Relaxed structures: Co2AsTe2

Sheets with different numbers of (0001) layers were taken from layered Co2AsTe2, stacked as in the bulk. Indices refer to the conventional cell of the ordered crystal (P63/mmc). Each sheet stands free in vacuum, and its atoms and in-plane lattice relaxed.

Co2AsTe2 (P63/mmc), relaxed in rVV10:
{"group": "P6_3/mmc", "cell": {"a": 3.74, "c": 16.501}, "sites": [["As", "2c", "1/3", "2/3", 0.25], ["Co", "4e", 0, 0, 0.175], ["Te", "4f", "1/3", "2/3", 0.5918]]}

Co2AsTe2 (P63/mmc), relaxed in r2SCAN+rVV10:
{"group": "P6_3/mmc", "cell": {"a": 3.658, "c": 16.376}, "sites": [["As", "2c", "1/3", "2/3", 0.25], ["Co", "4e", 0, 0, 0.1758], ["Te", "4f", "1/3", "2/3", 0.5931]]}

A sheet of Co2AsTe2 (P63/mmc), 1 layer, relaxed in r2SCAN+D3(BJ):
5
Lattice="3.5888 0 0 -1.7944 3.108 0 0 0 18.2197" pbc="T T F"
Te 1.794 1.036 6.453
Co 0 0 7.888
As 0 2.072 9.11
Co 0 0 10.332
Te 1.794 1.036 11.767

A sheet of Co2AsTe2 (P63/mmc), 1 layer, relaxed in rVV10:
5
Lattice="3.666 0 0 -1.833 3.1748 0 0 0 18.2197" pbc="T T F"
Te 1.833 1.058 6.41
Co 0 0 7.867
As 0 2.117 9.11
Co 0 0 10.353
Te 1.833 1.058 11.809

A sheet of Co2AsTe2 (P63/mmc), 1 layer, relaxed in r2SCAN+rVV10:
5
Lattice="3.5915 0 0 -1.7958 3.1104 0 0 0 18.2197" pbc="T T F"
Te 1.796 1.037 6.455
Co 0 0 7.889
As 0 2.074 9.11
Co 0 0 10.331
Te 1.796 1.037 11.765

A sheet of Co2AsTe2 (P63/mmc), 2 layers, relaxed in r2SCAN+D3(BJ):
10
Lattice="3.6007 0 0 -1.8003 3.1183 0 0 0 26.4695" pbc="T T F"
Te 1.8 1.039 6.29
Co 0 0 7.722
As 0 2.079 8.924
Co 0 0 10.166
Te 1.8 1.039 11.569
Te 0 2.079 14.9
Co 0 0 16.304
As 1.8 1.039 17.545
Co 0 0 18.747
Te 0 2.079 20.179

A sheet of Co2AsTe2 (P63/mmc), 2 layers, relaxed in rVV10:
10
Lattice="3.694 0 0 -1.847 3.1991 0 0 0 26.4695" pbc="T T F"
Te 1.847 1.066 6.335
Co 0 0 7.786
As 0 2.133 8.987
Co 0 0 10.27
Te 1.847 1.066 11.671
Te 0 2.133 14.799
Co 0 0 16.199
As 1.847 1.066 17.483
Co 0 0 18.684
Te 0 2.133 20.134

A sheet of Co2AsTe2 (P63/mmc), 2 layers, relaxed in r2SCAN+rVV10:
10
Lattice="3.6052 0 0 -1.8026 3.1222 0 0 0 26.4695" pbc="T T F"
Te 1.803 1.041 6.269
Co 0 0 7.699
As 0 2.081 8.901
Co 0 0 10.141
Te 1.803 1.041 11.548
Te 0 2.081 14.922
Co 0 0 16.328
As 1.803 1.041 17.568
Co 0 0 18.77
Te 0 2.081 20.201

A sheet of Co2AsTe2 (P63/mmc), 3 layers, relaxed in r2SCAN+D3(BJ):
15
Lattice="3.6167 0 0 -1.8083 3.1321 0 0 0 34.7192" pbc="T T F"
Te 1.808 1.044 6.336
Co 0 0 7.759
As 0 2.088 8.952
Co 0 0 10.198
Te 1.808 1.044 11.58
Te 0 2.088 14.752
Co 0 0 16.136
As 1.808 1.044 17.36
Co 0 0 18.583
Te 0 2.088 19.967
Te 1.808 1.044 23.139
Co 0 0 24.521
As 0 2.088 25.767
Co 0 0 26.96
Te 1.808 1.044 28.383

A sheet of Co2AsTe2 (P63/mmc), 3 layers, relaxed in rVV10:
15
Lattice="3.7091 0 0 -1.8546 3.2122 0 0 0 34.7192" pbc="T T F"
Te 1.855 1.071 6.33
Co 0 0 7.769
As 0 2.141 8.966
Co 0 0 10.249
Te 1.855 1.071 11.637
Te 0 2.141 14.72
Co 0 0 16.116
As 1.855 1.071 17.36
Co 0 0 18.604
Te 0 2.141 19.999
Te 1.855 1.071 23.083
Co 0 0 24.47
As 0 2.141 25.753
Co 0 0 26.95
Te 1.855 1.071 28.39

A sheet of Co2AsTe2 (P63/mmc), 3 layers, relaxed in r2SCAN+rVV10:
15
Lattice="3.6123 0 0 -1.8061 3.1283 0 0 0 34.7192" pbc="T T F"
Te 1.806 1.043 6.141
Co 0 0 7.567
As 0 2.086 8.766
Co 0 0 10.008
Te 1.806 1.043 11.406
Te 0 2.086 14.735
Co 0 0 16.136
As 1.806 1.043 17.36
Co 0 0 18.583
Te 0 2.086 19.985
Te 1.806 1.043 23.313
Co 0 0 24.712
As 0 2.086 25.953
Co 0 0 27.152
Te 1.806 1.043 28.578

A sheet of Co2AsTe2 (P63/mmc), 4 layers, relaxed in r2SCAN+D3(BJ):
20
Lattice="3.624 0 0 -1.812 3.1385 0 0 0 42.969" pbc="T T F"
Te 1.812 1.046 6.348
Co 0 0 7.766
As 0 2.092 8.957
Co 0 0 10.202
Te 1.812 1.046 11.579
Te 0 2.092 14.722
Co 0 0 16.099
As 1.812 1.046 17.32
Co 0 0 18.543
Te 0 2.092 19.919
Te 1.812 1.046 23.05
Co 0 0 24.426
As 0 2.092 25.649
Co 0 0 26.87
Te 1.812 1.046 28.247
Te 0 2.092 31.39
Co 0 0 32.767
As 1.812 1.046 34.012
Co 0 0 35.203
Te 0 2.092 36.621

A sheet of Co2AsTe2 (P63/mmc), 4 layers, relaxed in rVV10:
20
Lattice="3.7169 0 0 -1.8584 3.2189 0 0 0 42.969" pbc="T T F"
Te 1.858 1.073 6.325
Co 0 0 7.76
As 0 2.146 8.955
Co 0 0 10.237
Te 1.858 1.073 11.618
Te 0 2.146 14.687
Co 0 0 16.077
As 1.858 1.073 17.318
Co 0 0 18.562
Te 0 2.146 19.95
Te 1.858 1.073 23.019
Co 0 0 24.407
As 0 2.146 25.651
Co 0 0 26.892
Te 1.858 1.073 28.282
Te 0 2.146 31.351
Co 0 0 32.732
As 1.858 1.073 34.014
Co 0 0 35.209
Te 0 2.146 36.644

A sheet of Co2AsTe2 (P63/mmc), 4 layers, relaxed in r2SCAN+rVV10:
20
Lattice="3.6306 0 0 -1.8153 3.1442 0 0 0 42.969" pbc="T T F"
Te 1.815 1.048 6.313
Co 0 0 7.729
As 0 2.096 8.917
Co 0 0 10.163
Te 1.815 1.048 11.54
Te 0 2.096 14.718
Co 0 0 16.097
As 1.815 1.048 17.316
Co 0 0 18.54
Te 0 2.096 19.916
Te 1.815 1.048 23.053
Co 0 0 24.429
As 0 2.096 25.653
Co 0 0 26.872
Te 1.815 1.048 28.251
Te 0 2.096 31.429
Co 0 0 32.806
As 1.815 1.048 34.052
Co 0 0 35.24
Te 0 2.096 36.656
